Relaxed surfaces of Zn7MgSn2Pb2O8 (P1)

Miller indices refer to the conventional cell with roughly a = 5.2 Å, b = 3.2 Å, c = 18.3 Å, alpha = 87.5°, beta = 90.4°, gamma = 89.8°. A slab's termination, or an adsorbate's site, needn't be the most stable one. Unless it was free, the lattice is the bulk crystal's, which may come from another functional.

A (001) slab (1 Mg, 8 O, 2 Pb, 2 Sn and 7 Zn atoms), relaxed in r2SCAN+rVV10 with the first 9 atoms held:
20
Lattice="3.2364 0 0 0.0211 5.1837 0 0 0 30.5864" pbc="T T F"
Sn 1.706 3.694 12.155
Zn 1.627 0.622 13.957
O 1.647 2.57 14.099
O 0.01 0.027 14.951
Zn 0.029 3.228 15.021
Zn 0.015 0.647 16.821
O 0.029 2.62 16.876
O 1.634 0.032 17.755
Zn 1.647 3.243 17.798
Pb 1.262 1.342 7.343
Pb 2.76 3.908 8.821
Sn 1.303 1.254 10.529
Zn 1.635 0.624 19.645
O 1.646 2.608 19.65
Zn 0.028 3.259 20.527
O 0.017 0.035 20.582
O 0.028 2.588 22.424
Mg 0.017 0.639 22.517
Zn 1.645 3.402 23.049
O 1.635 0.027 23.299

A (001) slab (1 Mg, 8 O, 2 Pb, 2 Sn and 7 Zn atoms), relaxed in r2SCAN+rVV10 with the first 12 atoms held:
20
Lattice="3.2364 0 0 0.0211 5.1837 0 0 0 30.8852" pbc="T T F"
O 0.01 0.027 11.572
Zn 0.029 3.228 11.643
Zn 0.015 0.647 13.443
O 0.029 2.62 13.498
O 1.634 0.032 14.376
Zn 1.647 3.243 14.42
Zn 1.633 0.646 16.241
O 1.648 2.625 16.284
O 0.015 0.044 17.181
Zn 0.03 3.257 17.202
Mg 0.01 0.641 19.051
O 0.037 2.621 19.084
Sn 0.017 0.342 7.995
Sn 1.646 2.959 8.589
Zn 1.63 0.553 10.541
O 1.646 2.595 10.711
O 1.629 0.026 19.948
Zn 1.654 3.299 19.99
Pb 1.637 1.315 22.058
Pb 0.044 4.346 23.778

A (001) slab (1 Mg, 8 O, 2 Pb, 2 Sn and 7 Zn atoms), relaxed in RPBE with the first 12 atoms held:
20
Lattice="3.3447 0 0 0.0112 5.3271 0 0 0 30.9292" pbc="T T F"
Sn 0.883 1.274 10.702
Sn 1.783 3.783 12.239
Zn 1.671 0.652 14.156
O 1.698 2.655 14.256
O 0.002 0.03 15.146
Zn 0.025 3.321 15.195
Zn 0.011 0.667 17.078
O 0.021 2.697 17.11
O 1.683 0.037 18.031
Zn 1.693 3.334 18.048
Zn 1.685 0.665 19.951
O 1.693 2.705 19.978
Pb 0.819 1.378 7.408
Pb 2.403 4.02 8.881
O 0.013 0.064 20.906
Zn 0.02 3.381 20.866
O 0.02 2.688 22.831
Mg 0.013 0.682 22.899
Zn 1.692 3.535 23.441
O 1.685 0.056 23.67

A (001) slab with H added as an adsorbate (1 H, 2 Mg, 16 O, 4 Pb, 4 Sn and 14 Zn atoms), relaxed in RPBE with the first 28 atoms held:
41
Lattice="-3.3335 5.3271 0 -3.3559 -5.3271 0 0 0 30.9292" pbc="T T F"
Pb -2.537 -3.949 6.158
Pb -2.526 1.378 6.158
Pb -4.298 -1.308 7.631
Pb -0.953 -1.308 7.631
Sn -5.807 1.274 9.452
Sn -2.462 1.274 9.452
Sn -4.917 -1.544 10.989
Sn -1.573 -1.544 10.989
Zn -5.018 0.652 12.906
Zn -1.674 0.652 12.906
O -5.003 -2.672 13.006
O -4.992 2.655 13.006
O -3.354 -5.298 13.896
Zn -3.331 -2.006 13.945
O -3.343 0.03 13.896
Zn -3.319 3.321 13.945
Zn -3.345 -4.66 15.828
Zn -3.334 0.667 15.828
O -3.335 -2.63 15.86
O -3.324 2.697 15.86
Zn -5.008 -1.993 16.798
Zn -1.663 -1.993 16.798
O -5.006 0.037 16.781
O -1.662 0.037 16.781
O -5.008 -2.622 18.728
O -1.663 -2.622 18.728
Zn -5.005 0.665 18.701
Zn -1.66 0.665 18.701
Zn -3.333 -1.955 19.606
Zn -3.327 3.373 19.605
O -3.331 -5.264 19.716
O -3.345 0.063 19.717
Mg -3.39 -4.607 21.604
O -3.299 -2.609 21.637
Mg -3.284 0.722 21.605
O -3.363 2.719 21.636
Zn -1.664 -1.729 22.317
Zn -5.009 -2.053 22.379
O -1.659 0.151 22.518
O -5.004 0.049 22.56
H -5.004 0.268 23.509

A (001) slab with OH added as an adsorbate (1 H, 2 Mg, 17 O, 4 Pb, 4 Sn and 14 Zn atoms), relaxed in RPBE with the first 36 atoms held:
42
Lattice="-3.3335 5.3271 0 -3.3559 -5.3271 0 0 0 30.9292" pbc="T T F"
O -5.004 0.056 6.009
O -1.659 0.056 6.009
Zn -5.008 -1.792 6.238
Zn -1.663 -1.792 6.238
Mg -3.343 -4.645 6.78
O -3.336 -2.639 6.848
Mg -3.331 0.682 6.78
O -3.325 2.688 6.848
O -3.343 -5.263 8.773
Zn -3.336 -1.946 8.814
O -3.332 0.064 8.773
Zn -3.324 3.381 8.814
O -5.008 -2.622 9.701
O -1.663 -2.622 9.701
Zn -5.005 0.665 9.728
Zn -1.66 0.665 9.728
Zn -5.008 -1.993 11.631
Zn -1.663 -1.993 11.631
O -5.006 0.037 11.649
O -1.662 0.037 11.649
Zn -3.345 -4.66 12.601
O -3.335 -2.63 12.569
Zn -3.334 0.667 12.601
O -3.324 2.697 12.569
O -3.354 -5.298 14.533
Zn -3.331 -2.006 14.484
O -3.343 0.03 14.533
Zn -3.319 3.321 14.484
O -5.003 -2.672 15.423
O -4.992 2.655 15.423
Zn -5.018 0.652 15.523
Zn -1.674 0.652 15.523
Sn -4.917 -1.544 17.44
Sn -1.573 -1.544 17.44
Sn -5.807 1.274 18.978
Sn -2.462 1.274 18.978
Pb -5.05 -1.323 20.79
Pb -1.832 -1.29 20.799
Pb -3.483 1.608 22.357
Pb -0.107 0.169 23.142
O -3.426 3.396 24.183
H -2.627 3.314 24.732

A (001) slab with OH added as an adsorbate (1 H, 2 Mg, 17 O, 4 Pb, 4 Sn and 14 Zn atoms), relaxed in RPBE with the first 36 atoms held:
42
Lattice="-3.3335 5.3271 0 -3.3559 -5.3271 0 0 0 30.9292" pbc="T T F"
O -5.004 0.056 6.009
O -1.659 0.056 6.009
Zn -5.008 -1.792 6.238
Zn -1.663 -1.792 6.238
Mg -3.343 -4.645 6.78
O -3.336 -2.639 6.848
Mg -3.331 0.682 6.78
O -3.325 2.688 6.848
O -3.343 -5.263 8.773
Zn -3.336 -1.946 8.814
O -3.332 0.064 8.773
Zn -3.324 3.381 8.814
O -5.008 -2.622 9.701
O -1.663 -2.622 9.701
Zn -5.005 0.665 9.728
Zn -1.66 0.665 9.728
Zn -5.008 -1.993 11.631
Zn -1.663 -1.993 11.631
O -5.006 0.037 11.649
O -1.662 0.037 11.649
Zn -3.345 -4.66 12.601
O -3.335 -2.63 12.569
Zn -3.334 0.667 12.601
O -3.324 2.697 12.569
O -3.354 -5.298 14.533
Zn -3.331 -2.006 14.484
O -3.343 0.03 14.533
Zn -3.319 3.321 14.484
O -5.003 -2.672 15.423
O -4.992 2.655 15.423
Zn -5.018 0.652 15.523
Zn -1.674 0.652 15.523
Sn -4.917 -1.544 17.44
Sn -1.573 -1.544 17.44
Sn -5.807 1.274 18.978
Sn -2.462 1.274 18.978
Pb -4.83 -1.432 20.881
Pb -1.497 -1.309 20.883
Pb -3.023 -4.036 22.445
Pb -2.996 1.312 22.456
O -1.385 1.445 24.226
H -1.416 0.683 24.832

A (001) slab (2 Mg, 16 O, 4 Pb, 4 Sn and 14 Zn atoms), relaxed in RPBE with the first 36 atoms held:
40
Lattice="-3.3335 5.3271 0 -3.3559 -5.3271 0 0 0 30.9292" pbc="T T F"
O -5.004 0.056 6.009
O -1.659 0.056 6.009
Zn -5.008 -1.792 6.238
Zn -1.663 -1.792 6.238
Mg -3.343 -4.645 6.78
O -3.336 -2.639 6.848
Mg -3.331 0.682 6.78
O -3.325 2.688 6.848
O -3.343 -5.263 8.773
Zn -3.336 -1.946 8.814
O -3.332 0.064 8.773
Zn -3.324 3.381 8.814
O -5.008 -2.622 9.701
O -1.663 -2.622 9.701
Zn -5.005 0.665 9.728
Zn -1.66 0.665 9.728
Zn -5.008 -1.993 11.631
Zn -1.663 -1.993 11.631
O -5.006 0.037 11.649
O -1.662 0.037 11.649
Zn -3.345 -4.66 12.601
O -3.335 -2.63 12.569
Zn -3.334 0.667 12.601
O -3.324 2.697 12.569
O -3.354 -5.298 14.533
Zn -3.331 -2.006 14.484
O -3.343 0.03 14.533
Zn -3.319 3.321 14.484
O -5.003 -2.672 15.423
O -4.992 2.655 15.423
Zn -5.018 0.652 15.523
Zn -1.674 0.652 15.523
Sn -4.917 -1.544 17.44
Sn -1.573 -1.544 17.44
Sn -5.807 1.274 18.978
Sn -2.462 1.274 18.978
Pb -4.329 -1.275 20.791
Pb -0.984 -1.27 20.792
Pb -2.579 -3.925 22.237
Pb -2.566 1.405 22.244
